Relaxed structures from a DFT study of gaseous IrF(CO); name: carbonylfluoroiridium

They can include metastable forms and fragments. An ion may have rearranged or come apart. Learned potentials proposed many of the starting structures.

The neutral form of IrF(CO) (1 C, 1 F, 1 Ir and 1 O atoms, triplet), relaxed in ωB97X-D3(BJ):
4
pbc="F F F"
Ir -0.477 -0.503 -0.225
F -1.743 -1.844 -0.82
C 0.737 0.778 0.347
O 1.483 1.568 0.699

The cation of IrF(CO) (1 C, 1 F, 1 Ir and 1 O atoms, charge +1, doublet), relaxed in ωB97X-D3(BJ):
4
pbc="F F F"
Ir 0.122 -0.791 -0.96
F -1.509 -1.125 -0.257
C 0.572 0.554 0.24
O 0.815 1.361 0.978

The anion of IrF(CO) (1 C, 1 F, 1 Ir and 1 O atoms, charge -1, doublet), relaxed in ωB97X-D3(BJ):
4
pbc="F F F"
Ir -0.448 -0.469 -0.211
F -1.761 -1.848 -0.828
C 0.719 0.755 0.338
O 1.49 1.562 0.701
